Relaxed surfaces of V2O5 (P42/mbc)

Miller indices refer to the conventional cell with roughly a = 9.5 Å, c = 9.1 Å. A slab's termination, or an adsorbate's site, needn't be the most stable one. Unless it was free, the lattice is the bulk crystal's, which may come from another functional.

A (101) slab (80 O and 32 V atoms), relaxed in r2SCAN with the first 48 atoms held:
112
Lattice="9.5081 0 0 0 13.1563 0 0 0 27.7628" pbc="T T F"
O 1.385 0.592 11.525
O 8.123 0.595 11.522
O 7.136 4.986 11.837
O 9.506 2.963 11.997
V 0 1.278 12.239
V 4.754 1.278 12.239
O 5.704 2.693 12.242
V 0.925 4.568 12.237
V 5.679 4.566 12.24
O 0.95 6.441 12.235
V 0 7.856 12.239
V 4.754 7.856 12.239
O 2.958 11.149 12.235
O 7.712 11.141 12.242
O 5.774 13.069 12.186
O 1.02 9.221 12.291
O 4.752 6.171 12.48
O 2.382 4.147 12.64
O 3.369 8.539 12.955
O 6.139 8.542 12.953
V 2.375 10.096 13.242
O 8.488 7.847 13.604
O 3.804 1.218 13.653
O 0.002 0.961 13.911
O 9.506 4.737 13.852
O 5.704 4.48 14.11
O 1.02 11.007 14.159
V 7.133 8.759 14.521
O 3.369 10.313 14.81
O 6.139 10.316 14.807
O 7.126 1.551 15.123
O 4.756 12.683 15.283
V 3.829 1.132 15.523
V 8.583 1.13 15.526
O 3.804 3.005 15.521
V 0 4.42 15.524
V 4.754 4.42 15.524
O 1.796 7.713 15.521
O 6.551 7.706 15.528
O 8.488 9.634 15.472
V 0 10.998 15.524
V 4.754 10.998 15.524
O 8.558 12.414 15.528
O 3.734 5.785 15.576
O 0.002 2.735 15.766
O 2.372 0.712 15.926
O 1.385 5.103 16.241
O 8.123 5.106 16.238
O 0.001 11.97 7.35
O 0.529 4.153 7.697
O 5.982 11.896 7.68
O 5.309 3.827 7.839
O 4.642 6.736 8.203
O 4.229 9.81 8.289
O 9.019 6.56 8.463
O 2.839 4.767 8.646
O 6.969 8.376 8.636
V 4.363 5.079 8.687
O 9.426 9.523 8.685
V 4.956 11.439 8.783
V 9.502 11.357 8.797
O 1.76 1.321 8.932
V 9.371 4.865 8.923
V 4.012 8.25 8.968
O 3.764 12.679 8.991
V 8.476 8.132 9.06
V 6.262 3.288 9.234
O 7.844 3.945 9.224
O 2.476 8.006 9.242
O 6.225 1.73 9.456
O 1.417 11.889 9.665
O 8.146 11.971 9.686
V 2.366 0.268 9.914
O 5.122 4.427 10.258
O 5.793 11.274 10.305
O 0.787 4.731 10.385
O 4.809 8.232 10.57
O 3.724 1.269 10.918
O 8.484 7.935 10.856
V 7.139 12.166 11.191
V 2.435 6.691 16.54
O 5.725 4.492 16.883
O 0.915 10.936 16.997
O 4.481 1.087 17.306
O 4.964 10.803 17.253
O 8.891 0.909 17.353
O 3.727 7.777 17.368
V 7.114 5.454 17.821
O 8.314 6.786 18.115
O 1.626 6.657 18.167
O 5.845 6.573 18.584
V 0.299 1.436 18.719
O 0.435 2.998 18.681
V 1.052 10.433 18.731
O 1.961 0.722 18.761
V 3.731 0.745 18.838
O 7.483 4.381 18.887
V 4.62 7.754 18.859
V 5.383 11.042 18.925
V 0.216 7.176 19.028
O 0.185 9.003 19.021
O 2.586 10.211 19.054
O 6.977 11.681 19.128
O 5.276 9.464 19.503
O 4.344 12.264 19.509
O 0.304 11.607 19.821
O 4.198 1.846 19.851
O 3.661 7.216 19.98
O 8.717 0.917 20.086
V 8.287 12.384 20.227
O 0.169 6.575 20.481
O 7.903 12.086 21.716
